Relaxed point defects in La2Pt2O7 (Fd-3m)

Each is one defect in a periodic cell, named by the atoms that it adds and removes. Nearby atoms may have rearranged, and its site needn't be the most stable one. Unless it was free, the lattice is the bulk crystal's, which may come from another functional.

N in place of one O atom (La16NO55Pt16, charge +1), loosely relaxed in HSE06:
88
Lattice="0 10.5408 0 -10.5408 0 0 0 0 10.5408" pbc="T T T"
Pt -5.27 5.266 0.002
Pt -7.915 2.569 0.064
O -1.32 9.214 0.841
O -6.586 3.929 0.875
N -7.215 1.319 1.315
O -3.968 1.32 1.316
O -0.869 1.317 1.316
O -9.242 3.464 1.313
O -3.945 4.429 1.316
O -9.218 6.586 1.315
O -6.122 6.588 1.315
O -1.783 6.589 1.316
O -3.944 8.751 1.314
O -9.241 9.715 1.315
O -1.321 3.962 1.793
O -6.585 9.249 1.761
Pt -7.915 0.067 2.567
Pt -0.02 2.638 2.635
La -7.898 5.281 2.645
Pt -2.634 5.282 2.633
La -10.537 7.896 2.641
Pt -5.27 7.909 2.628
La -2.636 10.539 2.635
La -5.178 2.682 2.681
O -9.242 1.318 3.458
O -3.963 6.593 3.475
O -6.586 0.873 3.926
O -6.583 3.949 3.949
O -9.7 3.951 3.948
O -6.588 7.065 3.947
O -4.427 9.226 3.946
O -1.31 9.224 3.949
O -8.7 9.25 3.924
O -1.321 1.792 3.961
O -3.475 3.966 3.966
O -1.317 6.121 3.953
O -3.945 1.318 4.425
O -9.225 6.593 4.415
Pt -5.272 0.001 5.262
La -7.898 2.647 5.28
Pt -2.634 2.635 5.281
La -5.29 5.283 5.281
Pt 0 5.272 5.27
Pt -7.905 7.914 5.258
La -2.633 7.906 5.268
La -10.538 10.533 5.278
O -1.318 3.954 6.123
O -6.588 9.225 6.111
O -9.218 1.319 6.586
O -6.121 1.316 6.585
O -1.783 1.317 6.586
O -3.964 3.482 6.593
O -9.225 4.419 6.591
O -7.07 6.587 6.584
O -3.951 6.588 6.584
O -0.845 6.587 6.587
O -9.225 8.758 6.579
O -3.963 9.7 6.58
O -6.588 3.948 7.069
O -1.316 9.221 7.053
Pt -2.633 -0.001 7.893
La -10.538 2.644 7.894
Pt -5.27 2.629 7.907
Pt -7.906 5.261 7.911
La -2.635 5.27 7.905
La -5.287 7.891 7.889
Pt 0.001 7.903 7.902
La -7.9 10.529 7.891
O -3.944 1.316 8.747
O -9.225 6.581 8.754
O -1.321 0.839 9.214
O -6.586 1.758 9.246
O -8.702 3.927 9.248
O -4.429 3.948 9.226
O -1.312 3.95 9.223
O -6.588 6.106 9.224
O -1.317 7.051 9.22
O -9.7 9.226 9.223
O -6.582 9.224 9.224
O -3.476 9.209 9.209
O -9.241 1.319 9.71
O -3.963 6.581 9.693
La -2.635 2.637 10.537
La 0.001 5.279 10.528
La -7.9 7.893 10.528
Pt -2.633 7.894 10.539
La -5.178 10.495 10.494
Pt -0.019 10.54 10.537

N in place of one O atom (La16NO55Pt16, atomic moments summing to 0.7 μB), loosely relaxed in HSE06:
88
Lattice="0 10.5408 0 -10.5408 0 0 0 0 10.5408" pbc="T T T"
Pt -7.911 2.594 0.039
Pt -5.273 5.266 -0.001
La -7.9 7.911 0
O -1.32 9.216 0.847
O -6.583 3.941 0.868
N -7.113 1.318 1.315
O -3.936 1.319 1.315
O -0.856 1.318 1.315
O -9.237 3.473 1.317
O -3.945 4.428 1.312
O -9.216 6.589 1.315
O -6.118 6.588 1.315
O -1.782 6.588 1.315
O -3.945 8.752 1.317
O -9.236 9.707 1.313
O -1.32 3.961 1.787
O -6.584 9.236 1.766
Pt -7.91 0.042 2.591
Pt -0.011 2.639 2.637
La -7.899 5.264 2.629
Pt -2.634 5.28 2.632
La -10.522 7.907 2.647
Pt -5.275 7.91 2.631
La -2.625 10.536 2.637
La -5.212 2.658 2.655
O -9.238 1.319 3.467
O -3.961 6.591 3.481
O -6.583 0.866 3.938
O -6.581 3.949 3.949
O -6.597 7.06 3.944
O -4.427 9.227 3.947
O -1.321 1.786 3.959
O -9.7 3.952 3.95
O -3.479 3.963 3.962
O -1.319 6.122 3.952
O -8.761 9.21 3.964
O -1.316 9.22 3.954
O -3.945 1.315 4.423
O -9.219 6.576 4.421
Pt -5.274 0.002 5.265
La -7.9 2.631 5.261
Pt -2.634 2.634 5.278
La -5.289 5.278 5.277
Pt -0.002 5.27 5.269
Pt -7.913 7.904 5.27
La -2.637 7.906 5.266
La -10.523 10.527 5.268
O -1.32 3.954 6.126
O -6.597 9.23 6.114
O -9.215 1.318 6.586
O -6.118 1.317 6.586
O -1.782 1.317 6.586
O -3.961 3.487 6.589
O -9.22 4.426 6.575
O -7.041 6.588 6.586
O -3.951 6.588 6.585
O -0.848 6.588 6.586
O -9.22 8.753 6.598
O -3.96 9.692 6.583
O -6.597 3.946 7.062
O -1.319 9.222 7.052
La -7.899 0.004 7.911
Pt -2.633 0.001 7.896
La -10.522 2.649 7.904
Pt -5.274 2.632 7.908
Pt -7.913 5.272 7.903
La -2.637 5.27 7.905
La -5.286 7.897 7.893
Pt -0.002 7.906 7.904
O -3.946 1.319 8.747
O -9.221 6.599 8.748
O -1.32 0.846 9.214
O -6.584 1.764 9.234
O -4.426 3.95 9.224
O -8.762 3.966 9.209
O -1.316 3.955 9.218
O -6.596 6.113 9.228
O -1.32 7.049 9.22
O -9.699 9.224 9.223
O -6.58 9.223 9.223
O -3.48 9.213 9.212
O -9.236 1.316 9.701
O -3.961 6.586 9.686
La -2.626 2.639 10.533
La -10.523 5.269 10.527
Pt -2.633 7.897 10.54
La -5.214 10.519 10.519
Pt -0.009 10.538 10.536

N in place of one O atom (La16NO55Pt16, charge -1), loosely relaxed in HSE06:
88
Lattice="0 10.5408 0 -10.5408 0 0 0 0 10.5408" pbc="T T T"
La -5.297 0.022 0.019
Pt -7.899 2.604 0.029
La -2.635 2.633 0
La -7.901 7.92 0.013
O -6.591 3.968 0.863
O -1.315 9.215 0.854
N -6.999 1.313 1.311
O -3.922 1.319 1.315
O -0.849 1.317 1.316
O -9.23 3.473 1.318
O -3.945 4.426 1.308
O -9.219 6.587 1.315
O -6.118 6.587 1.316
O -1.781 6.588 1.315
O -3.947 8.754 1.321
O -9.23 9.706 1.314
O -1.315 3.96 1.782
O -6.593 9.206 1.773
Pt -7.899 0.031 2.603
La -2.636 0.002 2.63
La -5.3 2.614 2.612
Pt -0.004 2.636 2.635
La -7.901 5.255 2.621
Pt -2.633 5.272 2.632
La -10.515 7.91 2.648
Pt -5.275 7.904 2.632
O -9.23 1.32 3.468
O -3.954 6.588 3.484
O -6.602 7.054 3.944
O -6.591 0.86 3.966
O -1.315 1.778 3.96
O -9.696 3.952 3.95
O -6.592 3.96 3.959
O -3.478 3.965 3.963
O -1.319 6.123 3.952
O -8.81 9.179 3.997
O -4.428 9.222 3.951
O -1.324 9.219 3.954
O -3.945 1.31 4.42
O -9.217 6.565 4.422
Pt -5.273 0 5.268
La -7.9 2.622 5.253
Pt -2.633 2.635 5.271
La -5.274 5.27 5.268
Pt -0.002 5.268 5.266
Pt -7.918 7.896 5.279
La -2.642 7.905 5.269
La -10.516 10.527 5.264
O -1.319 3.954 6.126
O -6.601 9.231 6.121
O -9.219 1.319 6.586
O -6.118 1.317 6.585
O -1.782 1.318 6.587
O -3.954 3.49 6.586
O -9.217 4.428 6.564
O -7.018 6.588 6.585
O -3.948 6.587 6.585
O -0.846 6.589 6.586
O -9.216 8.753 6.609
O -3.954 9.689 6.584
O -6.602 3.946 7.056
O -1.318 9.223 7.051
La -7.902 0.014 7.917
Pt -2.634 0 7.901
Pt -5.275 2.634 7.903
La -10.517 2.651 7.91
Pt -7.917 5.281 7.893
La -2.641 5.269 7.904
La -5.274 7.903 7.901
Pt -0.002 7.909 7.906
O -3.947 1.323 8.748
O -9.217 6.611 8.747
O -1.316 0.851 9.214
O -6.593 1.77 9.203
O -8.809 3.998 9.177
O -4.429 3.953 9.22
O -1.324 3.955 9.219
O -6.602 6.118 9.229
O -1.319 7.049 9.22
O -9.694 9.225 9.223
O -6.592 9.214 9.213
O -3.479 9.209 9.207
O -9.231 1.316 9.7
O -3.954 6.586 9.683
La -10.517 5.264 10.522
Pt -5.273 5.27 10.54
Pt -2.634 7.903 10.538
Pt -0.003 10.539 10.538
